Relaxed structures from a DFT study of a Ge dangling bond (backed by three Ge) near the interface of GeO2 on Ge(001)

They can include metastable forms and reference structures, such as a clean host or a free molecule. Learned potentials proposed many of the starting structures, and made any amorphous part.

A reaction's end (Ge124H7O63, charge +1), relaxed in r2SCAN:
194
Lattice="11.3532 0 0 0 11.3532 0 0.4811 -0.3806 28.5721" pbc="T T T"
O 5.019 4.833 0.081
H 4.607 9.086 0.099
O 5.799 0.534 0.603
O 3.147 2.866 0.791
O 8.56 8.255 0.775
H 11.138 5.44 0.996
Ge 1.928 7.42 1.197
Ge 3.544 9.337 1.156
Ge 7.204 1.382 1.306
Ge 9.75 9.492 1.301
Ge 1.927 1.722 1.414
Ge 4.282 4.049 1.486
Ge 10.179 4.367 1.506
Ge 7.489 7.092 1.631
H 4.769 9.024 2.332
Ge 0.168 8.397 2.644
Ge 8.633 11.228 2.637
Ge 2.964 5.681 2.708
Ge 2.999 11.262 2.684
Ge 0.176 2.797 2.762
Ge 5.915 2.809 2.816
Ge 8.761 5.587 3.025
Ge 5.966 8.236 3.126
Ge 4.517 1.263 4.144
Ge 10.098 1.279 4.093
Ge 1.537 9.864 4.122
Ge 1.578 4.231 4.183
Ge 7.271 4.166 4.312
Ge 4.372 6.876 4.333
Ge 10.23 7.04 4.272
Ge 7.307 9.928 4.255
Ge 3.039 2.733 5.524
Ge 8.727 2.694 5.607
Ge 2.97 8.441 5.601
Ge 8.74 8.455 5.621
Ge 0.145 11.259 5.582
Ge 5.868 -0.077 5.681
Ge 5.839 5.523 5.74
Ge 0.224 5.59 5.694
Ge 1.589 1.342 6.966
Ge 10.12 4.144 7.037
Ge 7.288 7.033 7.027
Ge 4.421 9.831 7.032
Ge 7.306 1.327 7.077
Ge 4.409 4.09 7.086
Ge 1.62 7.013 7.091
Ge 10.12 9.861 7.074
Ge 2.995 -0.079 8.404
Ge 0.197 2.736 8.445
Ge 8.689 5.585 8.423
Ge 8.699 -0.092 8.505
Ge 5.867 2.716 8.489
Ge 3.026 5.567 8.494
Ge 0.174 8.417 8.479
Ge 5.857 8.423 8.457
Ge 4.408 1.3 9.865
Ge 10.145 1.326 9.895
Ge 1.592 4.143 9.903
Ge 7.283 4.185 9.856
Ge 4.468 6.99 9.894
Ge 10.089 6.984 9.876
Ge 1.616 9.846 9.851
Ge 7.259 9.836 9.906
Ge 0.215 -0.12 11.289
Ge 5.791 -0.114 11.297
Ge 3.031 2.723 11.316
Ge 8.721 2.794 11.259
Ge 5.867 5.556 11.31
Ge 11.507 5.568 11.293
Ge 3.04 8.442 11.273
Ge 8.677 8.397 11.311
Ge 7.216 1.4 12.583
Ge 1.603 7.013 12.646
Ge 1.64 1.263 12.732
Ge 4.438 4.157 12.748
Ge 7.251 6.976 12.741
Ge 10.145 9.814 12.691
Ge 10.116 4.164 12.757
Ge 4.4 9.836 12.785
Ge 8.639 -0.032 13.891
Ge 11.58 2.688 14.096
Ge 2.978 5.607 14.092
Ge 0.244 8.388 14.136
Ge 5.867 2.726 14.156
Ge 8.693 5.606 14.174
Ge 5.797 8.369 14.163
Ge 3.006 -0.112 14.285
Ge 7.332 9.863 15.319
Ge 10.072 1.247 15.379
Ge 1.64 4.122 15.497
Ge 7.273 4.171 15.58
Ge 4.284 7.02 15.629
Ge 10.197 6.963 15.577
Ge 4.538 1.266 15.664
Ge 1.568 9.78 15.735
Ge 9.179 8.942 16.581
Ge 10.897 10.766 16.73
Ge 8.958 2.879 16.795
Ge 3.346 3.038 16.921
Ge 11.369 5.26 16.907
Ge 5.647 5.458 16.896
Ge 6.046 11.127 16.907
O 10.124 4.078 17.331
Ge 2.963 8.404 17.288
O 4.495 4.257 17.538
H 6.93 0.62 17.819
H 0.605 5.629 18.247
O 6.391 6.432 18.189
O 8.409 8.821 18.187
O 8.459 2.148 18.337
O 10.796 0.161 18.351
O 2.518 2.47 18.382
Ge 4.719 9.721 18.391
O 2.104 7.438 18.583
O 3.969 11.09 19.235
O 10.688 7.495 19.343
O 6.718 3.884 19.561
Ge 9.201 8.39 19.681
O 5.513 8.741 19.65
O 1.109 9.75 19.686
Ge 8.23 3.008 19.832
Ge 6.361 7.214 19.758
Ge 0.968 8.01 19.801
Ge 11.067 10.79 19.909
Ge 2.595 2.961 20.056
O 9.611 4.004 20.184
O 3.83 4.167 20.308
O 1.106 3.766 20.447
O 7.963 7.456 20.464
O 9.716 9.839 20.528
Ge 5.495 4.401 20.722
Ge 3.956 0.228 20.898
O 5.642 6.128 20.947
O 11.463 0.739 20.965
O 2.836 1.55 21.054
O 8.026 1.904 21.171
Ge 10.948 3.898 21.298
O 5.579 0.687 21.358
O 1.263 7.59 21.475
O 3.478 10.219 21.871
Ge 6.554 1.91 22.121
O 10.873 5.438 22.073
O 5.865 3.522 22.194
Ge 11.187 1.095 22.649
O 10.702 2.767 22.602
O 5.672 8.409 22.562
Ge 0.424 6.732 22.761
O 9.96 0.032 23.238
Ge 4.398 9.489 23.152
O 3.397 2.747 23.593
O 10.454 7.568 23.605
O 1.222 0.922 23.707
O 7.699 6.421 23.693
O 6.957 1.517 23.76
Ge 6.106 7.171 23.751
O 1.69 6.232 23.873
H 3.904 3.474 23.975
O 4.666 6.134 23.956
O 3.204 8.615 24.083
O 4.987 10.802 24.152
Ge 3.172 6.926 24.521
Ge 2.087 2.165 24.579
Ge 9.241 6.723 24.577
Ge 6.511 0.094 24.656
O 7.887 10.361 24.694
Ge 9.486 -0.246 24.902
O 1.018 3.508 24.893
O 10.031 5.231 25.068
O 6.02 8.232 25.161
O 10.511 9.839 25.515
H 9.471 0.995 25.767
Ge 11.219 4.28 25.932
O 2.815 1.42 25.992
O 8.749 7.643 26.006
O 6.298 0.678 26.301
O 3.05 6.715 26.262
Ge 7.106 8.029 26.495
O 1.738 10.073 26.577
O 10.357 2.987 26.759
O 11.718 7.696 26.866
Ge 11.492 9.424 26.865
Ge 2.63 0.111 27.104
O 0.819 5.078 27.18
O 6.398 6.634 27.275
Ge 1.667 6.612 27.354
O 6.897 9.453 27.497
O 8.141 4.388 27.642
O 4.154 10.731 27.63
Ge 5.914 10.924 27.575
Ge 9.354 3.226 28.186
Ge 6.949 5.427 28.41
O 10.78 9.916 28.393
O 1.735 0.685 28.498
O 8.572 1.667 28.493

A reaction's end (Ge124H7O63, charge +1), relaxed in r2SCAN:
194
Lattice="11.3532 0 0 0 11.3532 0 0.4811 -0.3806 28.5721" pbc="T T T"
O 5 4.859 0.12
H 4.398 9.336 0.092
O 5.798 0.483 0.591
O 3.171 2.836 0.789
O 8.591 8.239 0.765
H 11.168 5.421 1.003
Ge 7.199 1.344 1.323
Ge 1.745 7.141 1.276
Ge 9.752 9.496 1.298
Ge 1.972 1.681 1.429
Ge 4.298 4.016 1.505
Ge 10.191 4.349 1.515
H 2.932 8.347 1.457
Ge 7.491 7.108 1.643
Ge 4.239 9.527 1.583
Ge 0.147 8.407 2.678
Ge 8.622 11.202 2.661
Ge 0.194 2.761 2.759
Ge 5.927 2.788 2.832
Ge 2.965 5.585 2.781
Ge 3.053 11.288 2.791
Ge 5.863 8.362 2.936
Ge 8.769 5.597 3.019
Ge 10.091 1.273 4.096
Ge 1.549 9.858 4.146
Ge 4.522 1.307 4.228
Ge 1.557 4.184 4.232
Ge 7.262 9.89 4.244
Ge 7.28 4.175 4.309
Ge 4.394 6.94 4.268
Ge 10.213 7.042 4.3
Ge 3.037 2.746 5.588
Ge 8.725 2.699 5.61
Ge 2.978 8.432 5.604
Ge 8.713 8.464 5.627
Ge 0.138 11.256 5.586
Ge 0.217 5.591 5.708
Ge 5.827 5.561 5.698
Ge 5.878 11.269 5.698
Ge 1.583 1.329 6.988
Ge 10.115 4.143 7.048
Ge 7.279 7.03 7.028
Ge 4.42 9.831 7.042
Ge 7.313 1.327 7.085
Ge 4.421 4.132 7.089
Ge 1.625 7.01 7.096
Ge 10.109 9.858 7.074
Ge 2.993 -0.087 8.419
Ge 8.681 5.586 8.425
Ge 8.705 -0.09 8.513
Ge 0.194 2.734 8.454
Ge 5.869 2.73 8.482
Ge 3.03 5.579 8.508
Ge 0.173 8.419 8.476
Ge 5.855 8.422 8.463
Ge 4.41 1.31 9.859
Ge 10.145 1.329 9.906
Ge 1.594 4.144 9.905
Ge 7.282 4.187 9.863
Ge 4.467 6.999 9.908
Ge 10.087 6.986 9.873
Ge 1.61 9.842 9.859
Ge 7.259 9.839 9.908
Ge 0.214 -0.119 11.295
Ge 5.791 -0.106 11.293
Ge 3.032 2.726 11.316
Ge 8.719 2.797 11.264
Ge 5.866 5.558 11.316
Ge 11.506 5.571 11.29
Ge 3.036 8.446 11.284
Ge 8.678 8.4 11.31
Ge 7.214 1.404 12.586
Ge 1.599 7.013 12.649
Ge 1.643 1.264 12.733
Ge 7.253 6.981 12.741
Ge 10.142 9.815 12.695
Ge 4.435 4.16 12.75
Ge 10.117 4.169 12.758
Ge 4.401 9.845 12.785
Ge 8.635 -0.03 13.892
Ge 11.583 2.692 14.093
Ge 2.977 5.609 14.095
Ge 0.242 8.389 14.137
Ge 5.863 2.729 14.157
Ge 8.695 5.612 14.174
Ge 5.797 8.375 14.161
Ge 3.007 -0.109 14.288
Ge 7.328 9.869 15.324
Ge 10.074 1.249 15.372
Ge 1.64 4.124 15.5
Ge 7.271 4.176 15.575
Ge 4.285 7.024 15.626
Ge 10.197 6.967 15.581
Ge 4.538 1.269 15.668
Ge 1.569 9.779 15.734
Ge 9.178 8.948 16.58
Ge 10.899 10.769 16.726
Ge 8.956 2.881 16.78
Ge 6.04 -0.225 16.915
Ge 3.346 3.041 16.923
Ge 11.367 5.261 16.907
Ge 5.649 5.464 16.895
O 10.116 4.083 17.321
Ge 2.961 8.399 17.287
O 4.498 4.26 17.534
H 6.924 0.62 17.828
O 6.385 6.442 18.191
O 8.409 8.829 18.187
O 10.809 0.164 18.348
O 8.459 2.153 18.322
H 0.599 5.615 18.253
O 2.526 2.473 18.388
Ge 4.709 9.723 18.397
O 2.103 7.417 18.571
O 3.954 11.085 19.248
O 10.682 7.484 19.337
O 6.731 3.901 19.551
Ge 9.205 8.394 19.678
O 5.508 8.746 19.655
O 1.118 9.727 19.661
Ge 8.239 3.018 19.814
Ge 6.362 7.224 19.761
Ge 0.966 7.99 19.789
Ge 11.089 10.782 19.898
Ge 2.61 2.974 20.058
O 9.625 4.006 20.172
O 3.838 4.19 20.294
O 1.119 3.769 20.458
O 7.965 7.468 20.465
O 9.735 9.841 20.522
Ge 5.504 4.41 20.714
Ge 3.964 0.232 20.908
O 11.526 0.716 20.954
O 5.655 6.136 20.955
O 2.874 1.578 21.07
O 8.034 1.903 21.143
Ge 10.952 3.883 21.298
O 5.597 0.669 21.357
O 1.254 7.571 21.465
O 3.473 10.243 21.902
Ge 6.568 1.909 22.098
O 10.873 5.409 22.1
O 5.868 3.515 22.176
Ge 11.229 1.073 22.634
O 10.688 2.728 22.576
O 5.658 8.423 22.564
Ge 0.413 6.726 22.759
O 10.035 -0.029 23.215
Ge 4.401 9.51 23.176
O 3.398 2.799 23.614
O 10.434 7.557 23.594
O 1.265 0.937 23.695
O 6.989 1.527 23.734
O 7.679 6.415 23.664
Ge 6.091 7.171 23.737
O 4.647 6.137 23.943
O 1.674 6.258 23.89
H 3.909 3.516 24.01
O 3.209 8.632 24.109
O 5.009 10.82 24.171
Ge 3.166 6.939 24.524
Ge 6.553 0.105 24.631
Ge 2.082 2.2 24.582
Ge 9.216 6.712 24.556
O 7.908 10.347 24.625
Ge 9.51 -0.279 24.869
O 0.967 3.516 24.852
O 9.985 5.213 25.054
O 6.008 8.213 25.16
O 10.476 9.793 25.544
H 9.492 0.979 25.711
Ge 11.177 4.267 25.913
O 2.764 1.505 26.038
O 8.73 7.611 25.996
O 6.42 0.7 26.282
O 3.049 6.697 26.268
Ge 7.094 8.011 26.494
O 1.718 10.137 26.501
O 10.333 2.973 26.759
O 11.743 7.721 26.909
Ge 11.51 9.45 26.874
Ge 2.656 0.125 27.079
O 0.779 5.072 27.156
Ge 1.656 6.585 27.335
O 6.385 6.632 27.298
O 6.918 9.456 27.467
O 4.207 10.762 27.471
Ge 5.951 10.937 27.521
O 8.115 4.362 27.661
Ge 9.341 3.213 28.195
Ge 6.949 5.43 28.437
O 10.808 9.936 28.41
O 1.794 0.606 28.529
O 8.569 1.652 28.522

A reaction's end (Ge124H7O63, charge +1), relaxed in r2SCAN:
194
Lattice="11.3532 0 0 0 11.3532 0 0.4811 -0.3806 28.5721" pbc="T T T"
O 10.89 9.94 0.016
H 4.222 9.249 0.109
O 4.995 4.931 0.184
O 5.795 0.49 0.553
O 3.181 2.874 0.85
O 8.697 8.221 0.79
H 11.189 5.395 0.952
Ge 7.193 1.319 1.3
Ge 1.993 1.681 1.448
Ge 9.864 9.449 1.372
Ge 10.221 4.354 1.517
Ge 4.327 4.039 1.554
Ge 7.517 7.136 1.635
Ge 3.968 9.27 1.602
Ge 2.14 7.561 1.8
Ge 8.648 11.197 2.64
Ge 0.212 2.762 2.778
Ge 5.95 2.765 2.846
Ge 3.073 11.239 2.766
Ge 3.021 5.58 2.907
Ge 0.148 8.428 2.894
Ge 5.835 8.373 2.896
Ge 8.781 5.599 3.016
Ge 10.111 1.264 4.104
Ge 4.526 1.274 4.215
Ge 7.27 9.868 4.211
Ge 1.567 4.165 4.279
Ge 7.309 4.16 4.316
Ge 1.597 9.916 4.26
Ge 4.49 6.944 4.353
Ge 10.208 6.988 4.387
Ge 3.056 2.716 5.604
Ge 8.746 2.685 5.622
Ge 8.701 8.453 5.649
Ge 3.028 8.432 5.659
Ge 0.132 11.277 5.655
Ge 5.906 11.256 5.69
Ge 5.88 5.528 5.755
Ge 0.232 5.553 5.773
Ge 1.602 1.333 7.035
Ge 7.324 1.317 7.092
Ge 4.433 4.11 7.11
Ge 10.124 4.112 7.093
Ge 1.646 7.006 7.123
Ge 7.3 7.021 7.077
Ge 4.46 9.835 7.077
Ge 10.102 9.847 7.099
Ge 3.014 -0.093 8.447
Ge 8.706 -0.094 8.537
Ge 0.206 2.723 8.502
Ge 5.881 2.714 8.501
Ge 3.047 5.568 8.53
Ge 8.702 5.575 8.462
Ge 0.182 8.413 8.495
Ge 5.871 8.415 8.502
Ge 4.425 1.304 9.886
Ge 10.152 1.314 9.937
Ge 1.606 4.144 9.933
Ge 7.289 4.177 9.884
Ge 4.476 6.989 9.934
Ge 10.107 6.978 9.899
Ge 1.621 9.835 9.877
Ge 7.272 9.833 9.937
Ge 0.224 -0.132 11.32
Ge 5.801 -0.113 11.317
Ge 3.041 2.72 11.334
Ge 8.727 2.792 11.288
Ge 5.876 5.549 11.339
Ge 11.52 5.566 11.318
Ge 3.041 8.438 11.303
Ge 8.692 8.392 11.328
Ge 7.221 1.401 12.607
Ge 1.649 1.262 12.749
Ge 1.604 7.013 12.674
Ge 10.149 9.803 12.715
Ge 4.436 4.154 12.766
Ge 10.126 4.166 12.78
Ge 7.27 6.973 12.757
Ge 4.406 9.839 12.8
Ge 8.646 -0.035 13.905
Ge 11.589 2.688 14.113
Ge 2.978 5.603 14.11
Ge 5.859 2.724 14.17
Ge 8.709 5.611 14.2
Ge 0.238 8.379 14.163
Ge 5.811 8.37 14.165
Ge 3.012 -0.11 14.298
Ge 7.332 9.869 15.33
Ge 10.08 1.244 15.388
Ge 1.636 4.127 15.521
Ge 7.266 4.175 15.576
Ge 4.3 7.021 15.619
Ge 10.2 6.967 15.627
Ge 4.535 1.267 15.681
Ge 1.565 9.785 15.734
Ge 9.179 8.966 16.599
Ge 8.931 2.865 16.777
Ge 10.911 10.779 16.756
Ge 3.344 3.043 16.932
Ge 11.356 5.238 16.947
Ge 5.654 5.465 16.898
Ge 6.03 11.119 16.919
Ge 2.955 8.383 17.248
O 10.08 4.074 17.319
O 4.511 4.253 17.533
H 6.904 0.596 17.854
O 6.391 6.446 18.195
O 8.388 8.892 18.201
O 8.424 2.124 18.313
H 0.57 5.512 18.319
O 10.848 0.166 18.39
O 2.509 2.503 18.403
Ge 4.675 9.721 18.378
O 2.071 7.339 18.465
O 3.921 -0.255 19.217
O 10.63 7.46 19.255
O 6.737 3.912 19.549
O 5.477 8.752 19.642
O 1.14 9.636 19.572
Ge 0.936 7.905 19.686
Ge 9.196 8.412 19.669
Ge 8.222 2.987 19.809
Ge 6.357 7.247 19.753
Ge 11.161 10.727 19.906
Ge 2.628 3.016 20.067
O 9.651 3.913 20.158
O 3.831 4.266 20.257
O 1.128 3.756 20.536
O 7.954 7.502 20.466
O 9.795 9.812 20.544
Ge 5.499 4.433 20.698
Ge 3.96 0.24 20.877
O 0.357 0.571 21.014
O 5.68 6.153 20.962
O 2.971 1.65 21.091
O 8.002 1.886 21.146
Ge 10.934 3.781 21.329
O 5.603 0.615 21.352
O 1.206 7.447 21.352
O 3.433 10.259 21.862
Ge 6.524 1.901 22.081
O 5.828 3.506 22.143
O 10.796 5.296 22.154
O 10.657 2.562 22.55
O 5.655 8.47 22.49
Ge 11.389 0.978 22.677
Ge 11.723 6.653 22.675
Ge 4.375 9.517 23.121
O 10.365 -0.237 23.374
O 7.671 6.418 23.534
O 10.433 7.529 23.533
O 1.484 1.019 23.647
Ge 6.091 7.178 23.614
O 6.883 1.562 23.739
O 3.409 3.062 23.653
O 4.667 6.11 23.768
O 1.667 6.187 23.757
O 3.182 8.584 23.998
H 4.047 3.601 24.136
O 4.961 10.797 24.166
Ge 3.174 6.875 24.333
Ge 9.178 6.694 24.463
O 7.905 10.402 24.485
Ge 6.507 0.099 24.602
Ge 2.153 2.32 24.595
O 0.88 3.499 24.823
Ge 9.448 -0.156 24.868
O 9.851 5.155 24.979
O 5.984 8.165 25.077
H 9.291 1.254 25.389
Ge 11.068 4.257 25.849
O 8.707 7.633 25.881
O 2.871 1.661 26.054
O 3.043 6.57 26.067
O 10.103 10.158 26.117
O 6.412 0.638 26.269
O 0.472 7.907 26.345
O 1.604 10.432 26.305
Ge 7.065 7.976 26.418
O 10.315 2.968 26.765
Ge 11.541 9.568 26.844
Ge 2.662 0.248 27.046
O 0.6 5.222 27.032
Ge 1.545 6.68 26.954
O 6.419 6.561 27.208
O 6.83 9.383 27.436
O 4.156 10.764 27.445
Ge 5.909 10.892 27.515
O 8.092 4.304 27.699
Ge 9.35 3.191 28.226
Ge 6.969 5.443 28.434
O 1.806 0.703 28.505
O 8.615 1.61 28.527
H 2.017 6.931 28.474

A reaction's end (Ge124H7O63, charge +1), relaxed in HSE06:
194
Lattice="11.3532 0 0 0 11.3532 0 0.4811 -0.3806 28.5721" pbc="T T T"
O 5.011 4.859 0.12
H 4.597 9.118 0.123
O 5.816 0.521 0.594
O 3.142 2.873 0.827
O 8.564 8.273 0.805
H 11.154 5.448 1.012
Ge 1.926 7.406 1.217
Ge 3.546 9.329 1.2
Ge 7.199 1.37 1.319
Ge 9.757 9.499 1.323
Ge 1.921 1.729 1.426
Ge 4.278 4.052 1.507
Ge 10.184 4.378 1.514
Ge 7.494 7.099 1.632
H 4.783 9.061 2.367
Ge 2.959 5.68 2.728
Ge 0.167 8.396 2.66
Ge 8.63 11.228 2.655
Ge 2.985 11.266 2.701
Ge 0.169 2.799 2.772
Ge 5.91 2.802 2.823
Ge 8.758 5.591 3.032
Ge 5.968 8.229 3.137
Ge 10.093 1.283 4.103
Ge 1.529 9.865 4.136
Ge 4.51 1.263 4.153
Ge 1.571 4.23 4.194
Ge 7.267 4.165 4.315
Ge 4.365 6.879 4.345
Ge 10.227 7.041 4.282
Ge 7.304 9.927 4.268
Ge 3.035 2.734 5.529
Ge 8.722 2.697 5.612
Ge 2.965 8.445 5.607
Ge 8.738 8.456 5.629
Ge 0.137 11.261 5.59
Ge 5.834 5.523 5.743
Ge 0.22 5.591 5.702
Ge 5.862 11.276 5.687
Ge 1.584 1.344 6.969
Ge 10.114 4.146 7.042
Ge 7.284 7.033 7.028
Ge 4.416 9.832 7.038
Ge 7.301 1.329 7.079
Ge 4.404 4.09 7.089
Ge 1.616 7.016 7.095
Ge 10.114 9.863 7.081
Ge 2.99 -0.076 8.405
Ge 0.192 2.736 8.446
Ge 8.684 5.588 8.424
Ge 8.693 -0.091 8.507
Ge 5.862 2.717 8.49
Ge 3.022 5.568 8.494
Ge 0.169 8.419 8.482
Ge 5.854 8.423 8.456
Ge 1.612 9.848 9.85
Ge 4.404 1.302 9.864
Ge 10.141 1.328 9.893
Ge 1.587 4.144 9.901
Ge 7.278 4.187 9.854
Ge 4.463 6.991 9.89
Ge 10.084 6.986 9.876
Ge 7.254 9.837 9.905
Ge 0.208 -0.119 11.285
Ge 5.786 -0.114 11.293
Ge 3.026 2.725 11.313
Ge 8.717 2.796 11.253
Ge 5.861 5.557 11.305
Ge 11.503 5.569 11.288
Ge 3.037 8.444 11.267
Ge 8.673 8.4 11.309
Ge 7.212 1.401 12.574
Ge 1.601 7.014 12.636
Ge 1.635 1.262 12.725
Ge 4.432 4.159 12.743
Ge 10.113 4.165 12.75
Ge 7.244 6.979 12.732
Ge 10.141 9.817 12.689
Ge 4.395 9.837 12.779
Ge 8.634 -0.027 13.886
Ge 5.861 2.724 14.142
Ge 11.576 2.689 14.086
Ge 2.973 5.61 14.086
Ge 0.244 8.39 14.123
Ge 8.687 5.607 14.159
Ge 5.791 8.37 14.154
Ge 2.999 -0.114 14.275
Ge 7.324 9.868 15.309
Ge 10.067 1.255 15.372
Ge 1.634 4.122 15.488
Ge 4.53 1.266 15.648
Ge 7.267 4.169 15.559
Ge 4.28 7.024 15.62
Ge 10.193 6.967 15.553
Ge 1.563 9.778 15.723
Ge 9.18 8.947 16.556
Ge 10.896 10.77 16.715
Ge 8.949 2.887 16.785
Ge 6.035 -0.223 16.898
Ge 3.341 3.035 16.904
Ge 11.356 5.265 16.886
Ge 5.645 5.454 16.875
O 10.103 4.098 17.301
Ge 2.958 8.404 17.276
O 4.498 4.248 17.497
H 6.923 0.629 17.803
H 0.6 5.64 18.221
O 6.398 6.406 18.171
O 8.427 8.807 18.161
O 10.817 0.141 18.344
O 8.45 2.16 18.323
O 2.537 2.464 18.37
Ge 4.713 9.721 18.382
O 2.097 7.434 18.558
O 10.687 7.486 19.332
O 3.981 11.073 19.254
O 6.731 3.886 19.568
O 5.52 8.717 19.603
Ge 6.366 7.201 19.727
Ge 9.204 8.381 19.657
O 1.105 9.72 19.673
Ge 8.233 3.005 19.824
Ge 0.965 7.988 19.783
Ge 11.079 10.771 19.898
Ge 2.607 2.954 20.039
O 9.624 3.978 20.18
O 3.844 4.153 20.281
O 1.112 3.738 20.43
O 7.963 7.452 20.429
O 9.721 9.829 20.494
Ge 5.498 4.401 20.71
Ge 3.97 0.225 20.906
O 5.642 6.125 20.914
O 11.505 0.687 20.974
O 2.869 1.558 21.043
O 8.018 1.907 21.16
Ge 10.962 3.874 21.286
O 5.584 0.694 21.369
O 1.244 7.564 21.453
O 3.498 10.23 21.893
Ge 6.559 1.918 22.118
O 10.903 5.398 22.082
O 5.867 3.523 22.175
Ge 11.229 1.071 22.645
O 10.718 2.729 22.57
O 5.662 8.397 22.57
Ge 0.422 6.718 22.751
Ge 4.411 9.489 23.167
O 10.027 -0.002 23.253
O 3.398 2.802 23.627
O 10.443 7.532 23.592
O 1.261 0.948 23.703
O 7.687 6.408 23.687
Ge 6.099 7.157 23.745
O 6.951 1.533 23.757
O 1.694 6.253 23.86
H 3.904 3.521 24.014
O 4.657 6.133 23.96
O 3.224 8.614 24.099
O 5.019 10.792 24.157
Ge 3.17 6.928 24.523
Ge 2.095 2.191 24.593
Ge 9.227 6.705 24.566
Ge 6.526 0.115 24.658
O 7.902 10.395 24.684
Ge 9.507 -0.248 24.902
O 0.996 3.501 24.915
O 10.017 5.228 25.084
O 6.023 8.209 25.152
O 10.478 9.832 25.577
H 9.504 1.012 25.741
Ge 11.204 4.281 25.946
O 2.815 1.45 26.007
O 8.727 7.624 25.987
O 6.307 0.675 26.305
O 3.035 6.703 26.259
Ge 7.097 8.019 26.488
O 1.719 10.132 26.561
O 10.345 2.998 26.78
O 11.753 7.729 26.919
Ge 11.504 9.447 26.895
Ge 2.638 0.137 27.108
O 0.798 5.096 27.181
O 6.402 6.633 27.285
Ge 1.672 6.608 27.365
O 6.868 9.444 27.475
O 4.155 10.748 27.622
Ge 5.91 10.922 27.571
O 8.12 4.367 27.682
Ge 9.349 3.224 28.207
Ge 6.942 5.431 28.419
O 10.818 9.923 28.434
O 1.752 0.699 28.505
O 8.594 1.666 28.539
